Relaxed surfaces of Sc6Ga2O (Fm-3m)

Miller indices refer to the conventional cell with roughly a = 8.8 Å. A slab's termination, or an adsorbate's site, needn't be the most stable one. Unless it was free, the lattice is the bulk crystal's, which may come from another functional.

A (100) slab (4 Ga, 2 O and 12 Sc atoms), relaxed in RPBE with the first 9 atoms held:
18
Lattice="6.2728 0 0 0 6.2728 0 0 0 21.5647" pbc="T T F"
O 0 0 6.065
Sc 1.543 1.543 6.248
Sc 4.73 1.543 6.248
Sc 1.543 4.73 6.248
Sc 4.73 4.73 6.248
Sc 0 0 8.406
Ga 3.136 0 8.418
Ga 0 3.136 8.418
Sc 3.136 3.136 8.429
O 3.136 3.136 10.641
Sc 1.564 1.564 10.738
Sc 4.709 1.564 10.738
Sc 1.564 4.709 10.738
Sc 4.709 4.709 10.738
Ga 3.136 0 12.643
Ga 0 3.136 12.643
Sc 3.136 3.136 12.898
Sc 0 0 13.042

A (100) slab with N added as an adsorbate (4 Ga, 1 N, 2 O and 12 Sc atoms), relaxed in RPBE with the first 9 atoms held:
19
Lattice="6.2728 0 0 0 6.2728 0 0 0 21.5647" pbc="T T F"
Sc 0 0 6.131
Sc 3.136 3.136 6.22
Ga 3.136 0 6.494
Ga 0 3.136 6.494
Sc 1.576 1.576 8.429
Sc 4.697 1.576 8.429
O 3.136 3.136 8.429
Sc 1.576 4.697 8.429
Sc 4.697 4.697 8.429
Sc 0 0 10.737
Sc 3.136 3.136 10.678
Ga 3.136 0 10.773
Ga 0 3.136 10.773
Sc 1.589 1.589 12.91
Sc 4.684 1.589 12.91
N 3.137 3.136 12.905
Sc 1.589 4.684 12.91
Sc 4.684 4.684 12.91
O 0 0 13.015

A (100) slab (4 Ga, 2 O and 12 Sc atoms), relaxed in RPBE with the first 9 atoms held:
18
Lattice="6.2728 0 0 0 6.2728 0 0 0 21.5647" pbc="T T F"
Sc 0 0 6.131
Sc 3.136 3.136 6.22
Ga 3.136 0 6.494
Ga 0 3.136 6.494
Sc 1.576 1.576 8.429
Sc 4.697 1.576 8.429
O 3.136 3.136 8.429
Sc 1.576 4.697 8.429
Sc 4.697 4.697 8.429
Sc 0 0 10.72
Sc 3.136 3.136 10.682
Ga 3.136 0 10.811
Ga 0 3.136 10.811
Sc 1.544 1.544 12.897
Sc 4.729 1.544 12.897
Sc 1.544 4.729 12.897
Sc 4.729 4.729 12.897
O 0 0 13.079

A (100) slab (6 Ga, 3 O and 18 Sc atoms, net moment 10.8 μB), relaxed in r2SCAN with the first 9 atoms held:
27
Lattice="6.1893 0 0 0 6.1893 0 0 0 25.8562" pbc="T T F"
Sc 0 0 11.826
Ga 3.095 0 11.841
Ga 0 3.095 11.841
Sc 3.095 3.095 11.856
O 0 0 14.03
Sc 1.558 1.558 14.03
Sc 4.631 1.558 14.03
Sc 1.558 4.631 14.03
Sc 4.631 4.631 14.03
Sc 0 0 7.263
Sc 3.095 3.095 7.419
Ga 3.095 0 7.696
Ga 0 3.095 7.696
Sc 1.534 1.534 9.586
Sc 4.655 1.534 9.586
O 3.095 3.095 9.627
Sc 1.534 4.655 9.586
Sc 4.655 4.655 9.586
Sc 0 0 16.231
Sc 3.095 3.095 16.216
Ga 3.095 0 16.271
Ga 0 3.095 16.271
Sc 1.556 1.556 18.342
Sc 4.634 1.556 18.342
Sc 1.556 4.634 18.342
Sc 4.634 4.634 18.342
O 3.095 3.095 18.519

A (110) slab (8 Ga, 4 O and 24 Sc atoms, net moment 15.2 μB), relaxed in r2SCAN:
36
Lattice="6.1893 0 0 0 8.7529 0 0 0 27.2998" pbc="T T F"
Sc 5.36 0 7.768
Sc 4.963 4.376 7.821
Sc 3.039 2.147 8.883
Sc 3.039 6.606 8.883
O 3.206 4.376 8.963
Ga 6.016 2.217 9.273
Ga 6.016 6.536 9.273
Sc 1.402 4.376 10.246
Sc 1.325 0 10.365
Sc 4.436 0 10.693
Sc 4.468 4.376 10.773
Ga 3.027 2.191 12.043
Ga 3.027 6.562 12.043
O 6.139 0 12.111
Sc 6.164 2.212 12.199
Sc 6.164 6.54 12.199
Sc 1.695 0 13.444
Sc 1.681 4.376 13.457
Sc 4.775 0 13.842
Sc 4.79 4.376 13.856
Sc 3.069 2.164 15.101
Sc 3.069 6.589 15.101
O 3.045 4.376 15.189
Ga 6.121 2.185 15.256
Ga 6.121 6.568 15.256
Sc 1.373 0 16.527
Sc 1.342 4.376 16.607
Sc 4.42 4.376 16.935
Sc 4.497 0 17.054
Ga 2.922 2.16 18.027
Ga 2.922 6.593 18.027
O 0.112 0 18.336
Sc 6.133 2.23 18.417
Sc 6.133 6.523 18.417
Sc 1.868 0 19.479
Sc 2.265 4.376 19.532

A (111) slab (12 Ga, 6 O and 36 Sc atoms, net moment 22.5 μB), relaxed in r2SCAN:
54
Lattice="6.1893 0 0 0 10.7201 0 0 0 30.0605" pbc="T T F"
O 0 0.003 7.746
Sc 1.527 0.911 8.61
Sc 4.663 0.911 8.61
Sc 0 8.942 8.602
Sc 3.095 3.617 8.767
Sc 1.562 6.215 8.75
Sc 4.627 6.215 8.75
Ga 0 3.591 8.901
Ga 3.095 8.909 8.899
Sc 1.543 2.665 11.226
Sc 4.646 2.665 11.226
Sc 0 5.364 11.239
Ga 3.095 5.359 11.244
Sc 1.537 8.046 11.216
Sc 4.652 8.046 11.216
Sc 3.095 10.715 11.19
Ga 0 0.001 11.251
O 0 3.565 12.527
O 3.095 8.94 12.506
Sc 0 1.771 13.796
Ga 3.095 1.783 13.767
Sc 1.555 4.464 13.792
Sc 4.635 4.464 13.792
Ga 0 7.149 13.762
Sc 3.095 7.142 13.769
Sc 1.539 9.839 13.768
Sc 4.65 9.839 13.768
Sc 1.539 0.882 16.293
Sc 4.65 0.882 16.293
Ga 0 3.571 16.299
Sc 3.095 3.578 16.291
Sc 1.555 6.256 16.268
Sc 4.635 6.256 16.268
Sc 0 8.949 16.265
Ga 3.095 8.937 16.294
O 0 7.155 17.534
O 3.095 1.78 17.554
Sc 1.537 2.674 18.844
Sc 4.652 2.674 18.844
Sc 0 5.357 18.821
Ga 3.095 5.361 18.817
Sc 1.543 8.056 18.834
Sc 4.646 8.056 18.834
Ga 0 10.719 18.809
Sc 3.095 0.005 18.871
Ga 3.095 1.811 21.161
Ga 0 7.129 21.16
Sc 1.562 4.505 21.31
Sc 4.627 4.505 21.31
Sc 3.095 7.103 21.294
Sc 0 1.778 21.458
Sc 1.527 9.809 21.451
Sc 4.663 9.809 21.451
O 0 10.717 22.315

A (511) slab (14 Ga, 7 O and 42 Sc atoms, net moment 23.1 μB), relaxed in r2SCAN with the first 22 atoms held:
63
Lattice="6.1893 0 0 -3.0946 16.0802 0 0 0 26.2704" pbc="T T F"
Ga 3.095 5.36 11.24
Sc -1.558 13.41 11.243
Sc 1.558 13.41 11.243
Sc 0 5.356 11.255
Sc 1.537 0.288 12.08
Sc 4.653 0.288 12.08
Ga 0 8.338 12.082
Sc 3.095 8.342 12.068
O 3.095 1.787 12.504
Sc 1.537 3.286 12.928
Sc 4.653 3.286 12.928
Sc 0 11.312 12.939
Ga 3.095 11.316 12.925
Sc 1.537 6.243 13.764
Sc 4.653 6.243 13.764
Ga 0 14.294 13.767
Sc 3.095 14.298 13.752
O 3.095 7.742 14.188
Ga 0 1.191 14.609
Sc 3.095 1.187 14.624
Sc -1.537 9.241 14.612
Sc 1.537 9.241 14.612
O 0 0.278 7.599
Sc 3.095 9.9 7.765
Sc 1.567 1.416 8.011
Sc 4.622 1.416 8.011
Ga 0 9.625 8.166
Sc 0 12.522 8.666
Sc 1.546 4.477 8.768
Sc 4.643 4.477 8.768
Ga 3.095 12.361 8.999
O 0 5.96 9.102
Sc 3.095 15.115 9.173
Sc 1.528 7.468 9.451
Sc 4.661 7.468 9.451
Ga 0 15.51 9.639
Ga 0 2.45 10.389
Sc 3.095 2.458 10.444
Sc -1.527 10.401 10.391
Sc 1.527 10.401 10.391
O 0 11.952 10.793
Sc 0 4.108 15.425
Sc -1.557 12.172 15.421
Sc 1.557 12.172 15.421
Ga 3.095 4.142 15.507
O 3.095 13.642 15.886
Ga 0 7.118 16.278
Sc 3.095 7.139 16.287
Sc -1.561 15.18 16.303
Sc 1.561 15.18 16.303
Ga 3.095 10.095 17.062
Sc 1.522 2.029 17.259
Sc 4.667 2.029 17.259
Sc 0 10.351 17.368
O 0 3.569 17.599
Ga 0 13.156 17.665
Sc 1.518 5.085 17.892
Sc 4.671 5.085 17.892
Sc 3.095 13.03 18.011
Ga 3.095 15.948 18.529
Sc -1.523 8.071 18.663
Sc 1.523 8.071 18.663
Sc 0 15.615 18.92

A (311) slab (8 Ga, 4 O and 24 Sc atoms, net moment 14.2 μB), relaxed in r2SCAN:
36
Lattice="6.1893 0 0 -3.0946 10.2637 0 0 0 24.1459" pbc="T T F"
Sc 0 3.28 7.444
Sc -1.493 7.842 7.602
Sc 1.493 7.842 7.602
Ga 3.095 2.73 7.777
O 0 9.282 8.16
Sc 1.56 0.488 8.645
Sc 4.629 0.488 8.645
Sc 3.095 5.381 8.613
Ga 0 5.707 8.902
Sc 1.532 3.222 10.12
Sc 4.657 3.222 10.12
Ga 3.095 8.406 10.069
Sc 0 8.484 10.227
O 3.095 4.671 10.725
Sc -1.569 6.107 11.327
Sc 1.569 6.107 11.327
Sc 0 0.847 11.369
Ga 3.095 0.926 11.428
Ga 0 3.739 12.718
Sc 3.095 3.819 12.777
Sc -1.569 8.822 12.819
Sc 1.569 8.822 12.819
O 3.095 10.258 13.421
Sc 0 6.445 13.919
Sc 1.562 1.444 14.026
Sc 4.627 1.444 14.026
Ga 3.095 6.523 14.077
Ga 0 9.222 15.244
Sc 1.535 4.177 15.501
Sc 4.654 4.177 15.501
Sc 3.095 9.548 15.533
O 0 5.647 15.986
Ga 0 1.935 16.369
Sc -1.493 7.087 16.544
Sc 1.493 7.087 16.544
Sc 3.095 1.385 16.702

A (511) slab (14 Ga, 7 O and 42 Sc atoms, net moment 19.7 μB), relaxed in r2SCAN:
63
Lattice="6.1893 0 0 -3.0946 16.0802 0 0 0 25.8782" pbc="T T F"
Sc 0 0.827 7.528
Sc -1.57 8.526 7.643
Sc 1.57 8.526 7.643
Ga 3.095 0.673 7.816
O 3.095 10.064 7.847
Sc 3.095 3.625 8.128
Sc -1.56 11.526 8.372
Sc 1.56 11.526 8.372
Ga 0 3.437 8.581
Sc 0 6.203 8.966
Sc -1.531 14.64 9.062
Sc 1.531 14.64 9.062
Ga 3.095 6.558 9.197
O 0 0.016 9.58
Sc 1.564 1.511 10.04
Sc 4.625 1.511 10.04
Ga 0 9.536 9.953
Sc 3.095 9.573 10.073
Sc 1.59 4.438 10.83
Sc 4.599 4.438 10.83
Ga 3.095 12.524 10.786
Sc 0 12.596 10.824
O 0 5.947 11.147
Sc 1.528 7.442 11.613
Sc 4.661 7.442 11.613
Ga 0 15.483 11.713
Sc 3.095 15.454 11.69
Sc -1.549 10.412 12.519
Sc 1.549 10.412 12.519
Ga 0 2.362 12.565
Sc 3.095 2.384 12.591
O 0 11.911 12.939
Sc 0 5.358 13.288
Ga 3.095 5.38 13.313
Sc -1.549 13.41 13.36
Sc 1.549 13.41 13.36
Ga 0 8.34 14.165
Sc 3.095 8.369 14.188
Sc 1.567 0.301 14.265
Sc 4.622 0.301 14.265
O 3.095 1.795 14.731
Sc 1.505 3.305 15.048
Sc 4.684 3.305 15.048
Sc 0 11.226 15.054
Ga 3.095 11.298 15.092
Sc 1.53 6.231 15.838
Sc 4.659 6.231 15.838
Sc 3.095 14.25 15.805
Ga 0 14.286 15.925
O 3.095 7.726 16.298
Ga 0 1.184 16.681
Sc -1.531 9.183 16.816
Sc 1.531 9.183 16.816
Sc 3.095 1.539 16.912
Ga 3.095 4.305 17.298
Sc -1.56 12.297 17.506
Sc 1.56 12.297 17.506
Sc 0 4.117 17.75
O 3.095 13.759 18.031
Ga 0 7.07 18.062
Sc -1.57 15.296 18.235
Sc 1.57 15.296 18.235
Sc 3.095 6.915 18.35

A (211) slab (12 Ga, 6 O and 36 Sc atoms, net moment 20.3 μB), relaxed in r2SCAN:
54
Lattice="6.1893 0 0 0 15.1605 0 0 0 25.6324" pbc="T T F"
Sc 1.512 13.695 7.718
Sc 4.677 13.695 7.718
Sc 3.095 11.123 8.2
Sc 3.095 4.233 8.381
O 0 15.063 8.415
Ga 0 11.35 8.503
Ga 0 3.654 8.65
Sc 1.53 1.276 9.139
Sc 4.659 1.276 9.139
Sc 1.571 8.776 9.221
Sc 4.618 8.776 9.221
Sc 0 6.16 9.946
O 3.095 10.08 10.139
Ga 3.095 6.399 10.229
Ga 3.095 13.876 10.183
Sc 0 13.953 10.352
Sc 1.559 3.743 11.009
Sc 4.63 3.743 11.009
Sc 1.553 11.375 10.976
Sc 4.636 11.375 10.976
Sc 3.095 1.192 11.897
O 0 5.061 11.874
Ga 0 8.846 11.873
Ga 0 1.257 11.958
Sc 3.095 8.867 11.964
Sc 1.526 6.368 12.712
Sc 4.663 6.368 12.712
Sc 1.568 13.846 12.92
Sc 4.621 13.846 12.92
Ga 3.095 3.796 13.674
Sc 0 3.861 13.735
Sc 0 11.347 13.668
Ga 3.095 11.368 13.76
O 3.095 15.153 13.759
Sc 1.535 1.311 14.624
Sc 4.654 1.311 14.624
Sc 1.542 8.839 14.656
Sc 4.648 8.839 14.656
Sc 3.095 6.261 15.281
Ga 0 6.338 15.449
Ga 0 13.816 15.403
O 0 10.134 15.494
Sc 3.095 14.054 15.687
Sc 1.524 11.438 16.411
Sc 4.666 11.438 16.411
Sc 1.564 3.778 16.494
Sc 4.625 3.778 16.494
Ga 3.095 1.4 16.982
Ga 3.095 8.864 17.13
O 3.095 5.152 17.218
Sc 0 0.82 17.252
Sc 0 9.091 17.432
Sc 1.583 6.519 17.914
Sc 4.606 6.519 17.914

A (211) slab (12 Ga, 6 O and 36 Sc atoms, net moment 18.9 μB), relaxed in r2SCAN with the first 18 atoms held:
54
Lattice="6.1893 0 0 0 15.1605 0 0 0 24.7452" pbc="T T F"
Sc 1.558 6.326 11.036
Sc 4.631 6.326 11.036
Sc 1.537 13.889 11.023
Sc 4.653 13.889 11.023
O 3.095 0 11.923
Sc 0 3.781 11.935
Ga 3.095 3.79 11.923
Sc 0 11.379 11.911
Ga 3.095 11.37 11.923
Sc 1.537 1.272 12.822
Sc 4.653 1.272 12.822
Sc 1.558 8.835 12.81
Sc 4.631 8.835 12.81
Ga 0 6.317 13.71
Sc 3.095 6.326 13.697
O 0 10.107 13.71
Ga 0 13.897 13.71
Sc 3.095 13.889 13.722
Sc 1.524 1.107 7.624
Sc 4.665 1.107 7.624
Sc 1.564 8.661 7.687
Sc 4.625 8.661 7.687
Sc 0 6.093 8.198
Sc 0 13.802 8.201
O 3.095 10.039 8.337
Ga 3.095 6.337 8.491
Ga 3.095 13.957 8.515
Sc 1.565 3.763 9.231
Sc 4.624 3.763 9.231
Sc 1.602 11.345 9.207
Sc 4.587 11.345 9.207
O 0 5.065 10.117
Ga 0 1.261 10.163
Sc 3.095 1.317 10.183
Ga 0 8.839 10.154
Sc 3.095 8.875 10.261
Sc 1.541 3.789 14.561
Sc 4.648 3.789 14.561
Sc 1.558 11.389 14.621
Sc 4.631 11.389 14.621
Ga 3.095 1.249 15.38
Ga 3.095 8.756 15.374
O 3.095 5.036 15.503
Sc 0 8.929 15.581
Sc 0 1.387 15.83
Sc 1.563 6.306 16.405
Sc 4.626 6.306 16.405
Sc 1.539 13.846 16.532
Sc 4.651 13.846 16.532
Ga 0 4.045 16.978
Ga 0 11.437 16.966
O 0 14.983 17.035
Sc 3.095 3.608 17.154
Sc 3.095 10.894 17.239

A (310) slab (16 Ga, 8 O and 48 Sc atoms, net moment 24.6 μB), relaxed in r2SCAN:
72
Lattice="8.7529 0 0 0 13.8396 0 0 0 25.9622" pbc="T T F"
Sc 0 2.695 7.429
Sc 4.376 9.014 7.587
Sc 2.078 11.018 8.13
Sc 6.675 11.018 8.13
O 0 11.268 8.207
Ga 2.089 4.2 8.465
Ga 6.664 4.2 8.465
Sc 4.376 6.158 8.635
Sc 0 6.262 8.778
Sc 4.376 13.117 8.819
Sc 0 13.243 8.846
O 4.376 1.339 9.529
Sc 2.21 1.437 9.452
Sc 6.542 1.437 9.452
Ga 2.248 8.339 9.597
Ga 6.505 8.339 9.597
Sc 4.376 3.446 10.057
Sc 0 10.243 10.099
Sc 4.376 10.422 10.225
Sc 0 3.501 10.314
O 0 5.609 10.909
Sc 2.208 5.596 10.897
Sc 6.545 5.596 10.897
Ga 2.198 12.474 10.861
Ga 6.555 12.474 10.861
Sc 4.376 0.642 11.598
Sc 0 0.725 11.583
Sc 0 7.648 11.618
Sc 4.376 7.623 11.571
Ga 2.186 2.749 12.294
Ga 6.567 2.749 12.294
Sc 2.187 9.719 12.298
O 4.376 9.719 12.311
Sc 6.566 9.719 12.298
Sc 4.376 4.781 12.946
Sc 0 11.739 12.897
Sc 0 4.907 13.016
Sc 4.376 11.788 13.065
Ga 2.19 6.939 13.668
Ga 6.563 6.939 13.668
O 0 13.809 13.652
Sc 2.19 13.808 13.664
Sc 6.563 13.808 13.664
Sc 4.376 2.039 14.344
Sc 0 2.064 14.391
Sc 0 9.045 14.364
Sc 4.376 8.963 14.379
Sc 2.168 4.092 15.065
O 4.376 4.078 15.053
Sc 6.585 4.092 15.065
Ga 2.179 11.053 15.101
Ga 6.574 11.053 15.101
Sc 4.376 6.187 15.648
Sc 0 13.106 15.737
Sc 0 6.242 15.905
Sc 4.376 13.285 15.863
Ga 2.128 1.349 16.365
Ga 6.625 1.349 16.365
O 0 8.349 16.433
Sc 2.166 8.251 16.51
Sc 6.587 8.251 16.51
Sc 4.376 10.284 17.117
Sc 0 10.411 17.144
Sc 4.376 3.426 17.184
Sc 0 3.53 17.327
Ga 2.288 5.488 17.497
Ga 6.465 5.488 17.497
O 4.376 12.259 17.755
Sc 2.298 12.509 17.832
Sc 6.455 12.509 17.832
Sc 0 0.674 18.375
Sc 4.376 6.992 18.533

A (310) slab (16 Ga, 8 O and 48 Sc atoms, net moment 26.2 μB), relaxed in r2SCAN with the first 27 atoms held:
72
Lattice="8.7529 0 0 0 13.8396 0 0 0 25.294" pbc="T T F"
Sc 0 3.465 10.896
Sc 4.376 3.455 10.924
Sc 0 10.394 10.915
Sc 4.376 10.365 10.905
Ga 2.188 5.536 11.602
Ga 6.565 5.536 11.602
Sc 2.173 12.456 11.602
O 4.376 12.456 11.602
Sc 6.58 12.456 11.602
Sc 0 0.678 12.289
Sc 4.376 0.706 12.299
Sc 0 7.607 12.308
Sc 4.376 7.617 12.28
O 0 2.768 12.986
Sc 2.203 2.768 12.986
Sc 6.55 2.768 12.986
Ga 2.188 9.688 12.986
Ga 6.565 9.688 12.986
Sc 4.376 4.83 13.673
Sc 0 4.858 13.683
Sc 0 11.768 13.664
Sc 4.376 11.759 13.692
Ga 2.188 0 14.37
Ga 6.565 0 14.37
Sc 2.173 6.92 14.37
O 4.376 6.92 14.37
Sc 6.58 6.92 14.37
O 0 0.115 7.49
Sc 2.07 13.591 7.495
Sc 6.683 13.591 7.495
Ga 2.2 7.102 7.786
Ga 6.553 7.102 7.786
Sc 4.376 9.212 7.999
Sc 0 9.13 8.119
Sc 0 2.048 8.246
Sc 4.376 1.955 8.258
O 4.376 4.084 8.783
Sc 2.235 4.218 8.791
Sc 6.518 4.218 8.791
Ga 2.173 11.069 8.994
Ga 6.58 11.069 8.994
Sc 0 6.302 9.342
Sc 4.376 6.255 9.313
Sc 4.376 12.949 9.436
Sc 0 13.033 9.5
Ga 2.184 1.369 10.152
Ga 6.569 1.369 10.152
O 0 8.336 10.227
Sc 2.197 8.353 10.17
Sc 6.556 8.353 10.17
Sc 4.376 9.041 14.942
Sc 4.376 2.062 15.016
Sc 0 8.998 14.955
Sc 0 2.08 15.063
Sc 2.228 11.1 15.736
Sc 6.525 11.1 15.736
Ga 2.2 4.148 15.751
Ga 6.553 4.148 15.751
O 0 11.047 15.816
Sc 0 13.145 16.414
Sc 4.376 13.184 16.473
Sc 4.376 6.441 16.57
Sc 0 6.435 16.696
Ga 2.184 8.429 16.864
Ga 6.569 8.429 16.864
Sc 2.191 1.421 17.058
Sc 6.562 1.421 17.058
O 4.376 1.419 17.185
Sc 0 3.538 17.725
Sc 4.376 3.497 17.689
Sc 0 10.056 17.718
Sc 4.376 9.905 17.83
